Relaxed point defects in TiNi4Cd (F-43m)

Each is one defect in a periodic cell, named by the atoms that it adds and removes. Nearby atoms may have rearranged, and its site needn't be the most stable one. Unless it was free, the lattice is the bulk crystal's, which may come from another functional.

One interstitial C atom (CCd8Ni32Ti8), relaxed in r2SCAN with the lattice free:
49
Lattice="-6.7478 -0.0438 6.6766 0.0761 6.7088 6.7088 -6.7478 6.6766 -0.0438" pbc="T T T"
Ti -0.019 0.03 0.011
Ni -2.501 2.528 2.509
Ni -4.184 4.218 2.503
Ni -5.931 5.824 2.522
Ni -7.568 7.53 2.465
Ti -6.771 3.345 3.326
Ni -5.844 7.546 4.141
Ni -4.184 2.522 4.199
Ni -2.492 4.206 4.187
Ni -7.661 5.894 4.188
Cd -5.034 5.028 5.009
Cd -8.388 8.407 4.953
Ni -9.657 5.64 5.621
Ni -5.931 2.541 5.805
Ni -11.006 7.537 5.83
Ni -4.113 7.555 5.836
Ni -5.813 9.224 5.841
Ni -7.543 10.87 5.826
Ni -7.661 4.207 5.875
Ni -2.464 5.872 5.853
C -8.01 6.06 6.041
Ti -3.342 3.35 6.693
Ti -3.353 10.032 6.661
Ti -6.405 6.863 6.844
Ni -9.068 7.334 7.315
Ni -7.568 2.484 7.511
Ni -5.844 4.16 7.527
Ni -11.006 5.849 7.518
Ni -4.113 5.855 7.536
Ni -2.443 7.556 7.537
Ni -7.506 9.209 7.517
Ni -5.827 10.894 7.525
Cd -11.781 8.311 8.292
Cd -8.358 11.707 8.324
Cd -8.388 4.972 8.388
Cd -4.916 8.467 8.448
Ni -9.297 9.055 9.036
Ni -10.902 10.825 9.134
Ni -5.813 5.86 9.205
Ni -7.506 7.536 9.19
Ti -6.707 3.293 9.995
Ti -10.09 6.668 10.008
Ti -3.353 6.68 10.013
Ni -9.145 10.726 10.707
Ni -10.902 9.153 10.806
Ni -7.543 5.845 10.851
Ni -5.827 7.544 10.875
Cd -11.886 11.644 11.625
Cd -8.358 8.343 11.688
